Relaxed surfaces of Cs3Ba2Ca8Ge4As2 (I4/mmm)

Miller indices refer to the conventional cell with roughly a = 5.1 Å, c = 52.3 Å. A slab's termination, or an adsorbate's site, needn't be the most stable one. Unless it was free, the lattice is the bulk crystal's, which may come from another functional.

A (001) slab (4 As, 4 Ba, 16 Ca, 6 Cs and 8 Ge atoms, net moment 0.3 μB), relaxed in r2SCAN+rVV10:
38
Lattice="5.0618 0 0 0 10.1236 0 0 0 43.0609" pbc="T T F"
Cs 0 0.001 8.597
Cs 2.531 2.8 10.826
Cs 2.531 7.324 10.826
As 0 0 12.356
As 0 5.062 12.513
Ca 2.531 0 13.93
Ca 0 2.508 14.002
Ca 0 7.616 14.003
Ca 2.531 5.062 14.08
Ge 2.531 2.513 15.763
Ge 2.531 7.611 15.764
Ca 2.531 0 17.507
Ca 0 2.528 17.524
Ca 2.531 5.062 17.548
Ca 0 7.596 17.526
Ge 0 0.001 19.301
Ge 0 5.062 19.296
Ba 2.531 2.518 20.451
Ba 2.531 7.605 20.458
Ba 0 0.013 22.61
Ba 0 5.049 22.603
Ge 2.531 2.53 23.76
Ge 2.531 7.593 23.765
Ca 2.531 0.003 25.537
Ca 2.531 5.059 25.535
Ca 0 7.592 25.513
Ca 0 2.531 25.554
Ge 0 0.018 27.298
Ge 0 5.044 27.297
Ca 0 7.593 28.98
Ca 2.531 0.023 29.059
Ca 0 2.531 29.131
Ca 2.531 5.039 29.058
As 2.531 7.592 30.547
As 2.531 2.531 30.705
Cs 0 5.33 32.235
Cs 0 9.855 32.234
Cs 2.531 2.53 34.464

A (107) slab (6 As, 6 Ba, 24 Ca, 9 Cs and 12 Ge atoms, net moment 0.1 μB), relaxed in r2SCAN+rVV10 with the first 19 atoms held:
57
Lattice="5.0618 0 0 -2.5309 32.0272 0 0 0 28.5734" pbc="T T F"
Cs 2.531 29.227 12.407
Ba 2.531 11.614 12.864
Cs 0 25.532 12.991
Ca 2.531 7.776 13.353
Ca 0 21.585 13.409
Ca 0 3.442 13.513
Ca 2.531 17.251 13.569
Ge 0 9.255 14.335
As 2.531 22.903 14.284
Ge 2.531 4.91 14.488
Ge 0 18.717 14.542
As 0 0.724 14.747
Ge 2.531 14.372 14.695
Ca 0 6.376 15.462
Ca 2.531 20.185 15.517
Ca 2.531 2.042 15.622
Ca 0 15.851 15.677
Cs 0 30.122 16.039
Ba 0 12.013 16.167
Cs 0 1.61 7.799
Cs 0 27.896 8.597
Ba 2.531 14.363 8.883
Ca 2.531 10.55 9.034
Ca 0 24.065 9.095
Ca 0 6.39 9.362
Ca 2.531 19.847 9.386
As 2.531 25.446 9.828
Ge 0 12.131 9.971
Ge 2.531 7.835 10.269
Ge 0 21.353 10.306
As 0 3.723 10.552
Ge 2.531 17.028 10.629
Ca 0 9.284 11.253
Ca 2.531 22.847 11.276
Ca 2.531 4.907 11.365
Ca 0 18.518 11.381
Cs 2.531 0.912 11.715
Ba 0 14.81 12.031
Ba 2.531 8.845 17.001
Ca 2.531 5.15 17.639
Ca 0 18.765 17.616
Cs 2.531 23.691 17.587
Ca 0 0.844 17.797
Ca 2.531 14.342 17.763
Ge 0 6.655 18.392
As 2.531 19.933 18.584
Ge 2.531 2.359 18.708
Ge 0 15.817 18.748
Ge 2.531 11.523 19.07
As 2.531 30.408 19.344
Ca 0 3.854 19.646
Ca 2.531 17.218 19.656
Ca 0 13.107 19.996
Cs 0 27.847 19.951
Ca 0 31.746 20.057
Ba 0 9.297 20.158
Cs 0 21.276 20.797

A (107) slab (10 As, 10 Ba, 40 Ca, 15 Cs and 20 Ge atoms, net moment 1.5 μB), relaxed in r2SCAN+rVV10 with the first 19 atoms held:
95
Lattice="5.0618 0 0 -2.5309 32.0272 0 0 0 37.0071" pbc="T T F"
Cs 2.531 26.427 16.624
Ba 2.531 8.814 17.081
Cs 0 22.732 17.208
Ca 2.531 4.976 17.57
Ca 0 18.785 17.626
Ca 0 0.642 17.73
Ca 2.531 14.451 17.786
As 2.531 20.103 18.5
Ge 0 6.455 18.552
Ge 2.531 2.11 18.705
Ge 0 15.917 18.759
Ge 2.531 11.572 18.912
As 2.531 29.951 18.964
Ca 0 3.576 19.678
Ca 2.531 17.385 19.734
Ca 0 31.269 19.839
Ca 0 13.051 19.894
Cs 0 27.322 20.256
Ba 0 9.213 20.383
Cs 0 1.702 7.713
Cs 0 27.607 8.573
Ca 0 23.686 8.758
Ba 2.531 14.304 8.905
Ca 2.531 10.535 9.038
Ca 0 6.407 9.329
Ca 2.531 19.582 9.337
As 2.531 25.072 9.423
Ge 0 12.085 9.967
Ge 0 21.109 10.212
Ge 2.531 7.819 10.263
As 0 3.739 10.55
Ge 2.531 16.871 10.732
Ca 2.531 22.639 11.087
Ca 0 9.283 11.245
Ca 2.531 4.947 11.336
Ca 0 18.357 11.404
Cs 2.531 1.049 11.605
Ba 0 14.707 12.107
Cs 2.531 29.745 12.538
Cs 0 25.357 12.56
Ba 2.531 11.574 12.918
Ca 2.531 7.802 13.343
Ca 0 21.427 13.298
Ca 0 3.52 13.511
Ca 2.531 17.21 13.687
As 2.531 22.811 14.109
Ge 0 9.285 14.319
Ge 2.531 4.944 14.478
Ge 0 18.651 14.576
As 0 0.764 14.708
Ge 2.531 14.28 14.762
Ca 0 6.412 15.466
Ca 2.531 20.182 15.514
Ca 2.531 2.06 15.592
Ca 0 15.827 15.736
Cs 0 30.116 16.073
Ba 0 12.017 16.214
Ba 2.531 6.031 21.236
Cs 2.531 23.983 21.549
Cs 0 19.966 21.598
Ca 2.531 2.212 21.74
Ca 0 15.96 21.887
Ca 2.531 11.649 22.014
Ca 2.531 29.863 21.988
As 2.531 17.193 22.636
Ge 0 3.746 22.693
Ge 0 31.391 22.882
Ge 0 13.068 23
Ge 2.531 8.733 23.152
As 2.531 27.24 23.446
Ca 0 0.839 23.778
Ca 2.531 14.588 23.996
Ca 0 10.251 24.122
Ca 0 28.632 24.224
Ba 0 6.489 24.526
Cs 0 24.656 25.277
Ba 2.531 3.381 25.36
Cs 2.531 18.183 25.946
Ca 0 13.171 26.078
Ca 0 31.754 26.064
Ca 2.531 8.779 26.217
Ca 2.531 27.502 26.489
Ge 0 1.218 26.722
As 2.531 14.368 27.025
Ge 0 10.267 27.193
Ge 0 29.036 27.303
Ge 2.531 5.988 27.516
Ca 2.531 11.654 28.129
Ca 2.531 30.585 28.165
As 2.531 25.159 28.267
Ca 0 7.559 28.431
Ba 0 3.79 28.563
Ca 0 26.553 28.899
Cs 0 22.573 28.993
Cs 0 15.719 29.235

A (100) slab (10 As, 10 Ba, 40 Ca, 15 Cs and 20 Ge atoms, net moment 2.5 μB), relaxed in r2SCAN+rVV10 with the first 19 atoms held:
95
Lattice="5.0618 0 0 0 53.3619 0 0 0 26.5036" pbc="T T F"
Cs 2.531 2.755 13.252
Ca 0 5.812 13.252
Ge 2.531 7.574 13.252
Ca 0 9.334 13.252
Ba 2.531 12.261 13.252
Ge 2.531 15.572 13.252
Ca 0 17.347 13.252
Ca 0 20.869 13.252
As 2.531 22.451 13.252
Cs 2.531 26.681 13.252
As 2.531 30.911 13.252
Ca 0 32.493 13.252
Ca 0 36.015 13.252
Ge 2.531 37.79 13.252
Ba 2.531 41.101 13.252
Ca 0 44.028 13.252
Ge 2.531 45.788 13.252
Ca 0 47.55 13.252
Cs 2.531 50.607 13.252
Cs 2.531 26.681 7.389
Ca 0 21.601 8.115
Ca 0 31.761 8.115
Cs 2.531 2.628 8.219
Ca 0 5.95 8.245
Ge 2.531 7.558 8.236
Ca 0 9.255 8.178
Ca 0 17.041 8.154
Ca 0 36.321 8.154
Ca 0 44.107 8.178
Ge 2.531 45.804 8.236
Ca 0 47.412 8.245
Cs 2.531 50.734 8.219
Ba 2.531 12.452 8.36
As 2.531 22.976 8.447
As 2.531 30.386 8.447
Ba 2.531 40.91 8.36
Ge 2.531 15.544 8.685
Ge 2.531 37.818 8.685
Ge 0 19.274 10.548
Ge 0 34.088 10.548
As 0 4.205 10.646
As 0 49.157 10.646
Ca 2.531 5.807 10.711
Ca 2.531 9.319 10.687
Ge 0 11.113 10.655
Ca 2.531 17.585 10.748
Ca 2.531 21.069 10.651
Ca 2.531 32.293 10.651
Ca 2.531 35.777 10.748
Ge 0 42.249 10.655
Ca 2.531 44.043 10.687
Ca 2.531 47.555 10.711
Cs 0 0 10.799
Ba 0 14.511 10.86
Cs 0 24.172 10.93
Cs 0 29.19 10.93
Ba 0 38.851 10.86
Ba 0 14.511 15.644
Cs 0 24.172 15.573
Cs 0 29.19 15.573
Ba 0 38.851 15.644
Cs 0 0 15.705
Ca 2.531 5.807 15.792
Ca 2.531 9.319 15.816
Ge 0 11.113 15.849
Ca 2.531 17.585 15.756
Ca 2.531 35.777 15.756
Ge 0 42.249 15.849
Ca 2.531 44.043 15.816
Ca 2.531 47.555 15.792
As 0 4.205 15.857
Ca 2.531 21.069 15.853
Ca 2.531 32.293 15.853
As 0 49.157 15.857
Ge 0 19.274 15.956
Ge 0 34.088 15.956
Ge 2.531 15.544 17.819
Ge 2.531 37.818 17.819
Ba 2.531 12.452 18.143
As 2.531 22.976 18.057
As 2.531 30.386 18.057
Ba 2.531 40.91 18.143
Cs 2.531 2.628 18.285
Ca 0 5.95 18.258
Ge 2.531 7.558 18.268
Ca 0 9.255 18.326
Ca 0 17.041 18.35
Ca 0 36.321 18.35
Ca 0 44.107 18.326
Ge 2.531 45.804 18.268
Ca 0 47.412 18.258
Cs 2.531 50.734 18.285
Ca 0 21.601 18.389
Ca 0 31.761 18.389
Cs 2.531 26.681 19.114

A (001) slab (2 As, 2 Ba, 8 Ca, 3 Cs and 4 Ge atoms), relaxed in r2SCAN+rVV10 with the first 13 atoms held:
19
Lattice="5.0618 0 0 0 5.0618 0 0 0 40.3061" pbc="T T F"
As 0 0 12.42
Ca 2.531 0 14.002
Ca 0 2.531 14.002
Ge 2.531 2.531 15.764
Ca 2.531 0 17.524
Ca 0 2.531 17.524
Ge 0 0 19.299
Ba 2.531 2.531 20.451
Ba 0 0 22.61
Ge 2.531 2.531 23.762
Ca 2.531 0 25.537
Ca 0 2.531 25.537
Ge 0 0 27.297
Cs 0 0 8.3
Cs 2.531 2.531 10.961
Ca 2.531 0 29.066
Ca 0 2.531 29.066
As 2.531 2.531 30.62
Cs 0 0 32.286

A (114) slab (8 As, 8 Ba, 32 Ca, 12 Cs and 16 Ge atoms, net moment 0.6 μB), relaxed in r2SCAN+rVV10 with the first 34 atoms held:
76
Lattice="7.1585 0 0 3.5792 27.6246 0 0 0 29.7393" pbc="T T F"
Cs 7.158 21.254 12.427
Ca 5.369 14.436 12.451
Ca 8.948 14.436 12.451
Ge 3.579 7.947 12.563
Ca 1.79 2.367 12.919
Ca 5.369 2.367 12.919
Ba 7.158 9.06 12.861
Cs 3.579 23.915 13.141
Ba 3.579 11.145 13.421
Ca 5.369 17.837 13.364
Ca 8.948 17.837 13.364
Ge 7.158 12.257 13.719
Ca 1.79 5.769 13.831
Ca 5.369 5.769 13.831
Cs 7.158 26.575 13.855
As 7.158 0.376 14.237
Ge 3.579 15.671 14.635
Ge 3.579 3.606 15.104
As 7.158 18.901 15.502
Ca 1.79 13.508 15.908
Ca 5.369 13.508 15.908
Cs 3.579 20.326 15.884
Ge 7.158 7.02 16.02
Ba 3.579 8.132 16.318
Ca 1.79 1.44 16.376
Ca 5.369 1.44 16.376
Cs 7.158 22.987 16.598
Ca 5.369 16.91 16.821
Ca 8.948 16.91 16.821
Ba 7.158 10.217 16.878
Ge 3.579 11.33 17.176
Ca 1.79 4.841 17.288
Ca 5.369 4.841 17.288
Cs 3.579 25.648 17.312
Cs 3.579 21.742 7.749
Ge 3.579 5.501 8.484
As 7.158 20.889 8.835
Ca 5.337 15.303 9.023
Ca 8.98 15.303 9.023
Cs 7.158 24.426 9.097
Ba 3.579 9.831 9.319
Ca 1.866 3.303 9.446
Ca 5.293 3.303 9.446
Ge 7.158 9.064 9.623
Ca 5.432 18.924 9.913
Ca 8.885 18.924 9.913
Ba 7.158 12.138 10.089
Ge 3.579 13.215 10.275
Ca 1.752 6.716 10.374
Ca 5.407 6.716 10.374
Cs 3.579 27.374 10.449
As 3.579 1.316 10.802
Ge 7.158 16.605 11.067
Ge 7.158 4.479 11.618
As 3.579 19.765 12.026
As 7.158 27.136 17.713
Ge 7.158 14.798 18.121
Ge 7.158 2.672 18.672
As 3.579 17.961 18.938
Cs 7.158 19.527 19.29
Ca 1.752 12.561 19.365
Ca 5.407 12.561 19.365
Ge 3.579 6.062 19.465
Ba 7.158 7.14 19.651
Ca 1.726 0.353 19.826
Ca 5.432 0.353 19.826
Ge 7.158 10.213 20.116
Ca 5.293 15.974 20.294
Ca 9.024 15.974 20.294
Ba 3.579 9.446 20.42
Cs 3.579 22.476 20.642
Ca 1.821 3.974 20.717
Ca 5.337 3.974 20.717
As 3.579 26.012 20.904
Ge 3.579 13.776 21.256
Cs 7.158 25.159 21.99

A (105) slab (6 As, 6 Ba, 24 Ca, 9 Cs and 12 Ge atoms, net moment 0.7 μB), relaxed in r2SCAN+rVV10 with the first 21 atoms held:
57
Lattice="5.0618 0 0 -2.5309 29.5298 0 0 0 30.0006" pbc="T T F"
Ca 2.531 28.202 12.664
As 2.531 22.506 12.763
Ca 0 11.264 13.034
Ca 0 23.935 13.441
As 2.531 12.693 13.711
Ca 2.531 6.997 13.811
Ba 2.531 1.317 13.918
Cs 0 20.089 14.418
Ge 0 8.587 14.565
Ca 0 27.117 14.95
Ge 2.531 4.308 15.337
Ca 2.531 10.179 15.32
Cs 2.531 16.515 15.524
Ca 2.531 22.851 15.728
Ge 2.531 28.722 15.711
Ca 0 5.913 16.098
Ge 0 24.443 16.483
Cs 0 12.941 16.63
Ba 0 2.183 17.13
Ca 2.531 26.033 17.237
Ca 0 9.095 17.607
Cs 2.531 17.374 7.68
Ca 0 12.98 8.26
As 2.531 24.285 8.407
Ca 0 25.507 8.496
As 2.531 14.266 8.857
Ca 2.531 8.87 9.27
Ba 2.531 3.427 9.6
Cs 0 21.816 9.818
Ge 0 10.508 9.992
Ca 0 29.257 10.352
Ca 2.531 12.059 10.71
Ge 0 1.416 11.037
Ge 2.531 6.319 10.953
Ca 2.531 25.014 11.13
Ca 0 7.909 11.458
Cs 0 15.127 11.625
Ge 0 26.692 11.86
Ba 0 4.342 12.644
As 2.531 20.452 17.642
Ca 0 21.988 18.179
Ca 2.531 4.692 18.35
As 2.531 10.393 18.423
Ba 0 28.763 18.399
Ge 0 6.346 19.113
Cs 0 18.2 19.1
Ca 0 25.258 19.633
Ca 2.531 7.76 19.771
Ge 2.531 2.177 20.096
Ge 2.531 26.874 20.078
Cs 2.531 13.574 20.199
Ca 2.531 21.35 20.545
Ca 0 3.886 20.776
Ge 0 22.745 21.19
Ba 0 0.169 21.496
Cs 0 10.213 21.616
Ca 2.531 24.463 21.912
